Relaxed structures: P63/mmc Mo2GaC(0001) on P21/m Bi2In4S9(001)

11 cells of Mo2GaC(0001) on 2 of Bi2In4S9(001), with [5-4-10] along [010]; the film is strained by +2.7% and −3.8% in the plane and +0.9% along its normal. The learned potential PET-MAD placed the film on the substrate, for up to three pairs of terminations. DFT then relaxed up to 6 Å on each side of the interface, with the rest of the substrate held and the rest of the film rigid, and the same atoms of each slab alone.

The strained slab of P63/mmc Mo2GaC(0001) alone (22 C, 22 Ga and 44 Mo atoms), relaxed in r2SCAN+rVV10:
88
Lattice="7.8496 0 0 0 11.127 0 0 0 25.6" pbc="T T F"
Mo 3.849 0.083 7.319
Mo 6.703 1.095 7.319
Mo 1.708 2.106 7.319
Mo 4.562 3.118 7.319
Mo 7.417 4.13 7.319
Mo 2.422 5.141 7.319
Mo 5.276 6.153 7.319
Mo 0.281 7.164 7.319
Mo 3.135 8.176 7.319
Mo 5.99 9.187 7.319
Mo 0.994 10.199 7.319
C 0.535 0.768 8.433
C 3.389 1.78 8.433
C 6.244 2.791 8.433
C 1.248 3.803 8.433
C 4.103 4.814 8.433
C 6.957 5.826 8.433
C 1.962 6.837 8.433
C 4.816 7.849 8.433
C 7.671 8.861 8.433
C 2.676 9.872 8.433
C 5.53 10.884 8.433
Mo 2.202 0.43 9.647
Mo 5.056 1.442 9.647
Mo 0.061 2.453 9.647
Mo 2.916 3.465 9.647
Mo 5.77 4.476 9.647
Mo 0.775 5.488 9.647
Mo 3.629 6.499 9.647
Mo 6.484 7.511 9.647
Mo 1.488 8.523 9.647
Mo 4.343 9.534 9.647
Mo 7.197 10.546 9.647
Ga 3.911 0.099 11.741
Ga 6.766 1.111 11.741
Ga 1.771 2.122 11.741
Ga 4.625 3.134 11.741
Ga 7.479 4.145 11.741
Ga 2.484 5.157 11.741
Ga 5.339 6.168 11.741
Ga 0.343 7.18 11.741
Ga 3.198 8.191 11.741
Ga 6.052 9.203 11.741
Ga 1.057 10.215 11.741
Mo 2.215 0.437 13.849
Mo 5.07 1.448 13.849
Mo 0.074 2.46 13.849
Mo 2.929 3.471 13.849
Mo 5.783 4.483 13.849
Mo 0.788 5.494 13.849
Mo 3.642 6.506 13.849
Mo 6.497 7.517 13.849
Mo 1.502 8.529 13.849
Mo 4.356 9.54 13.849
Mo 7.21 10.552 13.849
C 0.522 0.76 15.045
C 3.377 1.772 15.045
C 6.231 2.783 15.045
C 1.236 3.795 15.045
C 4.09 4.806 15.045
C 6.945 5.818 15.045
C 1.95 6.829 15.045
C 4.804 7.841 15.045
C 7.658 8.852 15.045
C 2.663 9.864 15.045
C 5.518 10.876 15.045
Mo 3.83 0.075 16.221
Mo 6.684 1.086 16.221
Mo 1.689 2.098 16.221
Mo 4.543 3.109 16.221
Mo 7.398 4.121 16.221
Mo 2.403 5.132 16.221
Mo 5.257 6.144 16.221
Mo 0.262 7.155 16.221
Mo 3.116 8.167 16.221
Mo 5.971 9.178 16.221
Mo 0.976 10.19 16.221
Ga 2.174 0.403 18.318
Ga 5.028 1.415 18.318
Ga 0.033 2.426 18.318
Ga 2.887 3.438 18.318
Ga 5.742 4.449 18.318
Ga 0.746 5.461 18.318
Ga 3.601 6.472 18.318
Ga 6.455 7.484 18.318
Ga 1.46 8.496 18.318
Ga 4.314 9.507 18.318
Ga 7.169 10.519 18.318

The interface (16 Bi, 22 C, 22 Ga, 32 In, 44 Mo and 72 S atoms), relaxed in r2SCAN+rVV10:
208
Lattice="7.8496 0 0 0 11.127 0 0 0 57.6" pbc="T T F"
S 2.253 0.038 6.611
S 6.178 0.038 6.611
S 3.44 3.932 7.034
S 7.365 3.932 7.034
In 1.527 2.415 7.057
In 5.452 2.415 7.057
In 0.333 10.594 8.26
In 4.257 10.594 8.26
S 0.827 8.088 8.37
S 4.752 8.088 8.37
S 0.979 1.736 9.402
S 4.903 1.736 9.402
In 3.086 3.481 9.879
In 7.011 3.481 9.879
Bi 2.799 7.756 10.213
Bi 6.724 7.756 10.213
S 2.897 10.298 10.445
S 6.821 10.298 10.445
S 1.104 5.033 10.57
S 5.029 5.033 10.57
S 2.944 2.372 12.186
S 6.868 2.372 12.186
S 0.981 8.262 12.528
S 4.906 8.262 12.528
Bi 0.981 10.908 12.703
Bi 4.906 10.908 12.703
In 0.981 3.938 13.009
In 4.906 3.938 13.009
S 2.944 5.41 14.033
S 6.868 5.41 14.033
In 2.944 7.962 14.421
In 6.868 7.962 14.421
S 2.944 10.596 14.505
S 6.868 10.596 14.505
S 0.981 2.639 15.358
S 4.906 2.639 15.358
S 0.981 7.976 16.028
S 4.906 7.976 16.028
In 2.944 3.929 16.147
In 6.868 3.929 16.147
Bi 0.981 10.96 17.901
Bi 4.906 10.96 17.901
S 2.944 1.674 18.246
S 6.868 1.674 18.246
S 2.944 5.205 18.231
S 6.868 5.205 18.231
In 0.981 6.854 18.273
In 4.906 6.854 18.273
S 2.944 8.853 18.623
S 6.868 8.853 18.623
S 0.981 10.969 20.489
S 4.906 10.969 20.489
In 2.944 1.841 20.839
In 6.868 1.841 20.839
S 0.981 3.49 20.881
S 4.906 3.49 20.881
S 0.981 7.021 20.866
S 4.906 7.021 20.866
Bi 2.944 8.863 21.212
Bi 6.868 8.863 21.212
In 0.981 4.766 22.966
In 4.906 4.766 22.966
S 2.944 0.719 23.085
S 6.868 0.719 23.085
S 2.944 6.057 23.755
S 6.868 6.057 23.755
S 0.981 9.226 24.608
S 4.906 9.226 24.608
In 0.981 0.733 24.691
In 4.906 0.733 24.691
S 0.981 3.285 25.079
S 4.906 3.285 25.079
In 2.944 4.758 26.103
In 6.868 4.758 26.103
Bi 2.944 8.914 26.409
Bi 6.868 8.914 26.409
S 2.944 0.433 26.584
S 6.868 0.433 26.584
S 0.981 6.323 26.926
S 4.906 6.323 26.926
S 2.944 3.588 28.385
S 6.868 3.588 28.385
S 0.981 9.478 28.727
S 4.906 9.478 28.727
Bi 0.981 0.997 28.902
Bi 4.906 0.997 28.902
In 0.981 5.153 29.207
In 4.906 5.153 29.207
S 2.944 6.626 30.231
S 6.868 6.626 30.231
In 2.944 9.178 30.619
In 6.868 9.178 30.619
S 2.944 0.685 30.703
S 6.868 0.685 30.703
S 0.981 3.854 31.556
S 4.906 3.854 31.556
S 0.981 9.192 32.226
S 4.906 9.192 32.226
In 2.944 5.145 32.345
In 6.868 5.145 32.345
Bi 1.022 0.604 33.703
Bi 4.986 1.013 34.125
S 6.967 6.338 34.457
S 2.978 6.381 34.467
In 1.069 8.098 34.456
In 5.019 8.131 34.547
S 2.942 2.558 34.795
S 2.717 10.113 34.86
S 7.161 2.383 35.047
S 7.227 10.019 35.024
S 4.929 0.328 36.613
In 7.246 1.141 37.323
In 2.982 1.879 37.296
Bi 4.062 9.1 37.473
Bi 6.966 7.987 37.597
S 5.356 3.09 38.214
S 4.8 6.043 38.238
S 1.888 7.01 38.242
S 1.302 10.199 38.215
S 0.926 3.837 38.282
Mo 0.11 0.3 39.943
Mo 2.152 2.409 39.93
Mo 0.796 8.455 39.889
Mo 5.038 1.518 40.045
Mo 7.117 3.347 39.959
Mo 4.439 4.447 39.979
Mo 1.439 5.459 40.007
Mo 6.373 6.464 40.047
Mo 3.593 7.277 39.954
Mo 5.738 9.414 39.957
Mo 2.818 10.475 40.035
C 4.586 10.817 41.041
C 7.396 9.801 41.137
C 1.714 0.717 41.169
C 6.716 1.71 41.182
C 3.83 2.708 41.178
C 1.01 3.703 41.165
C 5.989 4.69 41.219
C 3.112 5.75 41.223
C 0.29 6.745 41.18
C 5.312 7.801 41.176
C 2.417 8.79 41.167
Mo 0.541 2.045 42.331
Mo 2.701 4.041 42.317
Mo 7.672 5.05 42.333
Mo 6.997 8.127 42.344
Mo 4.101 9.113 42.305
Mo 6.239 11.106 42.272
Mo 3.4 1.014 42.355
Mo 5.539 3.016 42.444
Mo 4.815 6.098 42.397
Mo 1.945 7.122 42.401
Mo 1.268 10.114 42.367
Ga 0.106 0.335 44.458
Ga 5.101 1.346 44.458
Ga 2.247 2.358 44.458
Ga 7.242 3.369 44.458
Ga 4.388 4.381 44.458
Ga 1.533 5.392 44.458
Ga 6.529 6.404 44.458
Ga 3.674 7.415 44.458
Ga 0.82 8.427 44.458
Ga 5.815 9.438 44.458
Ga 2.961 10.45 44.458
Mo 3.405 1.009 46.566
Mo 0.551 2.02 46.566
Mo 5.546 3.032 46.566
Mo 2.692 4.043 46.566
Mo 7.687 5.055 46.566
Mo 4.832 6.066 46.566
Mo 1.978 7.078 46.566
Mo 6.973 8.089 46.566
Mo 4.119 9.101 46.566
Mo 1.264 10.113 46.566
Mo 6.26 11.124 46.566
C 1.712 0.685 47.761
C 6.707 1.697 47.761
C 3.853 2.708 47.761
C 0.999 3.72 47.761
C 5.994 4.731 47.761
C 3.139 5.743 47.761
C 0.285 6.754 47.761
C 5.28 7.766 47.761
C 2.426 8.777 47.761
C 7.421 9.789 47.761
C 4.567 10.801 47.761
Mo 0.025 0.359 48.938
Mo 5.02 1.371 48.938
Mo 2.165 2.382 48.938
Mo 7.161 3.394 48.938
Mo 4.306 4.405 48.938
Mo 1.452 5.417 48.938
Mo 6.447 6.428 48.938
Mo 3.593 7.44 48.938
Mo 0.738 8.451 48.938
Mo 5.733 9.463 48.938
Mo 2.879 10.475 48.938
Ga 6.218 0.031 51.035
Ga 3.364 1.042 51.035
Ga 0.509 2.054 51.035
Ga 5.504 3.065 51.035
Ga 2.65 4.077 51.035
Ga 7.645 5.088 51.035
Ga 4.791 6.1 51.035
Ga 1.936 7.111 51.035
Ga 6.931 8.123 51.035
Ga 4.077 9.134 51.035
Ga 1.223 10.146 51.035

The interface (16 Bi, 22 C, 22 Ga, 32 In, 44 Mo and 72 S atoms), relaxed in r2SCAN+rVV10:
208
Lattice="7.8496 0 0 0 11.127 0 0 0 57.6" pbc="T T F"
S 2.934 2.212 6.75
S 6.859 2.212 6.75
S 0.987 8.761 7.265
S 4.912 8.761 7.265
In 0.974 3.622 7.632
In 4.898 3.622 7.632
S 2.939 5.414 8.049
S 6.864 5.414 8.049
Bi 0.988 0.069 8.165
Bi 4.913 0.069 8.165
In 2.947 7.975 8.866
In 6.872 7.975 8.866
S 2.95 10.498 9.825
S 6.874 10.498 9.825
S 0.979 2.996 10.109
S 4.903 2.996 10.109
S 0.984 7.207 10.415
S 4.908 7.207 10.415
In 2.941 4.548 10.493
In 6.866 4.548 10.493
Bi 0.981 10.96 12.539
Bi 4.906 10.96 12.539
S 2.944 1.674 12.885
S 6.868 1.674 12.885
S 2.944 5.205 12.87
S 6.868 5.205 12.87
In 0.981 6.854 12.912
In 4.906 6.854 12.912
S 2.944 8.853 13.262
S 6.868 8.853 13.262
S 0.981 10.969 15.128
S 4.906 10.969 15.128
In 2.944 1.841 15.478
In 6.868 1.841 15.478
S 0.981 3.49 15.52
S 4.906 3.49 15.52
S 0.981 7.021 15.505
S 4.906 7.021 15.505
Bi 2.944 8.863 15.851
Bi 6.868 8.863 15.851
In 0.981 4.766 17.604
In 4.906 4.766 17.604
S 2.944 0.719 17.724
S 6.868 0.719 17.724
S 2.944 6.057 18.393
S 6.868 6.057 18.393
S 0.981 9.226 19.246
S 4.906 9.226 19.246
In 0.981 0.733 19.33
In 4.906 0.733 19.33
S 0.981 3.285 19.718
S 4.906 3.285 19.718
In 2.944 4.758 20.742
In 6.868 4.758 20.742
Bi 2.944 8.914 21.048
Bi 6.868 8.914 21.048
S 2.944 0.433 21.223
S 6.868 0.433 21.223
S 0.981 6.323 21.565
S 4.906 6.323 21.565
S 2.944 3.588 23.023
S 6.868 3.588 23.023
S 0.981 9.478 23.366
S 4.906 9.478 23.366
Bi 0.981 0.997 23.541
Bi 4.906 0.997 23.541
In 0.981 5.153 23.846
In 4.906 5.153 23.846
S 2.944 6.626 24.87
S 6.868 6.626 24.87
S 2.944 0.685 25.342
S 6.868 0.685 25.342
In 2.944 9.178 25.258
In 6.868 9.178 25.258
S 0.981 3.854 26.195
S 4.906 3.854 26.195
S 0.981 9.192 26.865
S 4.906 9.192 26.865
In 2.944 5.145 26.984
In 6.868 5.145 26.984
Bi 0.981 1.049 28.738
Bi 4.906 1.049 28.738
S 2.944 2.89 29.083
S 6.868 2.89 29.083
S 2.944 6.421 29.068
S 6.868 6.421 29.068
In 0.981 8.07 29.11
In 4.906 8.07 29.11
S 2.944 10.069 29.46
S 6.868 10.069 29.46
S 0.981 1.058 31.326
S 4.906 1.058 31.326
In 2.944 3.057 31.676
In 6.868 3.057 31.676
S 0.981 4.706 31.718
S 4.906 4.706 31.718
S 0.981 8.237 31.703
S 4.906 8.237 31.703
Bi 2.944 10.078 32.049
Bi 6.868 10.078 32.049
In 4.97 6.21 33.668
In 0.951 6.041 33.803
S 6.803 1.792 33.857
S 2.893 1.877 33.887
S 6.905 7.328 34.623
S 2.962 7.014 34.832
In 0.889 1.839 35.414
In 4.828 1.963 35.405
S 0.999 10.514 35.451
S 5.131 4.403 35.715
S 4.87 10.688 35.825
S 0.973 4.301 35.863
In 3.091 5.145 37.144
Bi 2.834 9.541 37.151
Bi 6.936 9.582 37.333
In 6.877 4.757 37.529
S 7.569 1.755 37.967
S 3.265 2.232 38.025
S 1.066 6.95 38.003
S 4.741 7.436 38.031
Mo 7.186 0.164 39.734
Mo 1.44 1.992 39.687
Mo 3.67 4.04 39.724
Mo 2.866 7.129 39.694
Mo 6.587 3.023 39.798
Mo 0.767 5.297 39.836
Mo 5.089 9.075 39.832
Mo 4.302 1.121 39.891
Mo 5.732 6.154 39.859
Mo 0.14 8.093 39.903
Mo 2.284 10.171 39.88
C 1.029 0.395 40.938
C 0.361 3.423 40.905
C 5.332 4.432 40.93
C 2.508 5.433 40.917
C 6.755 9.499 40.945
C 6.041 1.4 41.018
C 3.166 2.435 40.999
C 4.598 7.464 41.028
C 1.798 8.49 41.01
C 3.939 10.494 41.003
C 7.452 6.474 41.071
Mo 2.004 3.767 42.112
Mo 2.707 0.748 42.181
Mo 7.731 1.74 42.207
Mo 4.872 2.78 42.163
Mo 6.996 4.749 42.173
Mo 4.131 5.764 42.168
Mo 1.322 6.791 42.232
Mo 6.278 7.827 42.196
Mo 3.465 8.818 42.196
Mo 0.553 9.871 42.164
Mo 5.609 10.825 42.167
Ga 7.284 0.047 44.278
Ga 4.429 1.058 44.278
Ga 1.575 2.07 44.278
Ga 6.57 3.081 44.278
Ga 3.716 4.093 44.278
Ga 0.862 5.104 44.278
Ga 5.857 6.116 44.278
Ga 3.002 7.127 44.278
Ga 0.148 8.139 44.278
Ga 5.143 9.15 44.278
Ga 2.289 10.162 44.278
Mo 2.733 0.721 46.386
Mo 7.729 1.732 46.386
Mo 4.874 2.744 46.386
Mo 2.02 3.755 46.386
Mo 7.015 4.767 46.386
Mo 4.16 5.778 46.386
Mo 1.306 6.79 46.386
Mo 6.301 7.801 46.386
Mo 3.447 8.813 46.386
Mo 0.593 9.825 46.386
Mo 5.588 10.836 46.386
C 1.04 0.397 47.581
C 6.036 1.409 47.581
C 3.181 2.42 47.581
C 0.327 3.432 47.581
C 5.322 4.443 47.581
C 2.468 5.455 47.581
C 7.463 6.466 47.581
C 4.608 7.478 47.581
C 1.754 8.489 47.581
C 6.749 9.501 47.581
C 3.895 10.513 47.581
Mo 7.202 0.071 48.758
Mo 4.348 1.083 48.758
Mo 1.494 2.094 48.758
Mo 6.489 3.106 48.758
Mo 3.634 4.117 48.758
Mo 0.78 5.129 48.758
Mo 5.775 6.14 48.758
Mo 2.921 7.152 48.758
Mo 0.066 8.164 48.758
Mo 5.062 9.175 48.758
Mo 2.207 10.187 48.758
Ga 2.692 0.754 50.855
Ga 7.687 1.766 50.855
Ga 4.832 2.777 50.855
Ga 1.978 3.789 50.855
Ga 6.973 4.8 50.855
Ga 4.119 5.812 50.855
Ga 1.264 6.823 50.855
Ga 6.26 7.835 50.855
Ga 3.405 8.846 50.855
Ga 0.551 9.858 50.855
Ga 5.546 10.869 50.855
